Relaxed structures from a DFT study of a single Ru adatom on one layer of pseudomorphic Co on Ru(0001)

They can include metastable forms and reference structures, such as a clean host or a free molecule. Learned potentials proposed many of the starting structures, and made any amorphous part.

A clean slab (Co16Ru48, net moment 26.9 μB), relaxed in r2SCAN+rVV10 with the first 32 atoms held:
64
Lattice="10.7864 0 0 5.3932 9.3413 0 0 0 21.9" pbc="T T F"
Ru 0 0 2
Ru 2.697 0 2
Ru 5.393 0 2
Ru 8.09 0 2
Ru 1.348 2.335 2
Ru 4.045 2.335 2
Ru 6.742 2.335 2
Ru 9.438 2.335 2
Ru 2.697 4.671 2
Ru 5.393 4.671 2
Ru 8.09 4.671 2
Ru 10.786 4.671 2
Ru 4.045 7.006 2
Ru 6.742 7.006 2
Ru 9.438 7.006 2
Ru 12.135 7.006 2
Ru 2.697 1.557 4.127
Ru 5.393 1.557 4.127
Ru 8.09 1.557 4.127
Ru 10.786 1.557 4.127
Ru 4.045 3.892 4.127
Ru 6.742 3.892 4.127
Ru 9.438 3.892 4.127
Ru 12.135 3.892 4.127
Ru 5.393 6.228 4.127
Ru 8.09 6.228 4.127
Ru 10.786 6.228 4.127
Ru 13.483 6.228 4.127
Ru 6.742 8.563 4.127
Ru 9.438 8.563 4.127
Ru 12.135 8.563 4.127
Ru 14.831 8.563 4.127
Ru 0.002 0 6.214
Ru 2.698 0.001 6.214
Ru 5.395 0 6.214
Ru 8.091 0.001 6.214
Ru 1.349 2.337 6.214
Ru 4.047 2.336 6.214
Ru 6.743 2.337 6.214
Ru 9.44 2.336 6.214
Ru 2.698 4.671 6.214
Ru 5.394 4.672 6.214
Ru 8.092 4.671 6.214
Ru 10.787 4.672 6.214
Ru 4.046 7.007 6.214
Ru 6.743 7.006 6.214
Ru 9.439 7.007 6.214
Ru 12.137 7.006 6.214
Co 2.714 1.535 8.217
Co 8.107 1.535 8.217
Co 5.383 1.583 8.217
Co 10.776 1.583 8.217
Co 4.035 3.918 8.217
Co 6.759 3.87 8.217
Co 9.428 3.918 8.217
Co 12.152 3.87 8.217
Co 5.41 6.206 8.217
Co 10.804 6.206 8.217
Co 8.079 6.253 8.217
Co 13.473 6.253 8.217
Co 9.455 8.541 8.217
Co 14.848 8.541 8.217
Co 6.731 8.589 8.217
Co 12.124 8.589 8.217

A clean slab (Co16Ru48, net moment 25.6 μB), relaxed in PBEsol with the first 32 atoms held:
64
Lattice="10.7644 0 0 5.3822 9.3222 0 0 0 21.8553" pbc="T T F"
Ru 0.002 0.001 1.996
Ru 2.693 0.001 1.996
Ru 5.384 0.001 1.996
Ru 8.075 0.001 1.996
Ru 1.347 2.332 1.996
Ru 4.038 2.332 1.996
Ru 6.729 2.332 1.996
Ru 9.421 2.332 1.996
Ru 2.693 4.662 1.996
Ru 5.384 4.662 1.996
Ru 8.075 4.662 1.996
Ru 10.766 4.662 1.996
Ru 4.038 6.993 1.996
Ru 6.729 6.993 1.996
Ru 9.421 6.993 1.996
Ru 12.112 6.993 1.996
Ru 2.693 1.555 4.118
Ru 5.384 1.555 4.118
Ru 8.075 1.555 4.118
Ru 10.766 1.555 4.118
Ru 4.038 3.885 4.118
Ru 6.729 3.885 4.118
Ru 9.421 3.885 4.118
Ru 12.112 3.885 4.118
Ru 5.384 6.216 4.118
Ru 8.075 6.216 4.118
Ru 10.766 6.216 4.118
Ru 13.457 6.216 4.118
Ru 6.729 8.546 4.118
Ru 9.421 8.546 4.118
Ru 12.112 8.546 4.118
Ru 14.803 8.546 4.118
Ru 0.002 0.001 6.212
Ru 2.693 0.001 6.212
Ru 5.384 0.001 6.212
Ru 8.075 0.001 6.212
Ru 1.347 2.332 6.212
Ru 4.038 2.332 6.212
Ru 6.729 2.332 6.212
Ru 9.421 2.332 6.212
Ru 2.693 4.662 6.212
Ru 5.384 4.662 6.212
Ru 8.075 4.662 6.212
Ru 10.766 4.662 6.212
Ru 4.038 6.993 6.212
Ru 6.729 6.993 6.212
Ru 9.421 6.993 6.212
Ru 12.112 6.993 6.212
Co 2.693 1.555 8.167
Co 5.384 1.555 8.167
Co 8.075 1.555 8.167
Co 10.766 1.555 8.167
Co 4.038 3.885 8.167
Co 6.729 3.885 8.167
Co 9.421 3.885 8.167
Co 12.112 3.885 8.167
Co 5.384 6.216 8.167
Co 8.075 6.216 8.167
Co 10.766 6.216 8.167
Co 13.457 6.216 8.167
Co 6.729 8.546 8.167
Co 9.421 8.546 8.167
Co 12.112 8.546 8.167
Co 14.803 8.546 8.167

A clean slab (Co16Ru48, net moment 26.6 μB), relaxed in RPBE with the first 32 atoms held:
64
Lattice="10.9376 0 0 5.4688 9.4723 0 0 0 22.207" pbc="T T F"
Ru 0.001 0 2.028
Ru 2.735 0 2.028
Ru 5.469 0 2.028
Ru 8.204 0 2.028
Ru 1.368 2.368 2.028
Ru 4.102 2.368 2.028
Ru 6.837 2.368 2.028
Ru 9.571 2.368 2.028
Ru 2.735 4.736 2.028
Ru 5.469 4.736 2.028
Ru 8.204 4.736 2.028
Ru 10.938 4.736 2.028
Ru 4.102 7.104 2.028
Ru 6.837 7.104 2.028
Ru 9.571 7.104 2.028
Ru 12.305 7.104 2.028
Ru 2.735 1.579 4.184
Ru 5.469 1.579 4.184
Ru 8.204 1.579 4.184
Ru 10.938 1.579 4.184
Ru 4.102 3.947 4.184
Ru 6.837 3.947 4.184
Ru 9.571 3.947 4.184
Ru 12.305 3.947 4.184
Ru 5.469 6.315 4.184
Ru 8.204 6.315 4.184
Ru 10.938 6.315 4.184
Ru 13.673 6.315 4.184
Ru 6.837 8.683 4.184
Ru 9.571 8.683 4.184
Ru 12.305 8.683 4.184
Ru 15.04 8.683 4.184
Ru 0.001 0 6.306
Ru 2.735 0 6.306
Ru 5.469 0 6.306
Ru 8.204 0 6.306
Ru 1.368 2.368 6.306
Ru 4.102 2.368 6.306
Ru 6.837 2.368 6.306
Ru 9.571 2.368 6.306
Ru 2.735 4.736 6.306
Ru 5.469 4.736 6.306
Ru 8.204 4.736 6.306
Ru 10.938 4.736 6.306
Ru 4.102 7.104 6.306
Ru 6.837 7.104 6.306
Ru 9.571 7.104 6.306
Ru 12.305 7.104 6.306
Co 2.735 1.579 8.316
Co 5.469 1.579 8.316
Co 8.204 1.579 8.316
Co 10.938 1.579 8.316
Co 4.102 3.947 8.316
Co 6.837 3.947 8.316
Co 9.571 3.947 8.316
Co 12.305 3.947 8.316
Co 5.469 6.315 8.316
Co 8.204 6.315 8.316
Co 10.938 6.315 8.316
Co 13.673 6.315 8.316
Co 6.837 8.683 8.316
Co 9.571 8.683 8.316
Co 12.305 8.683 8.316
Co 15.04 8.683 8.316
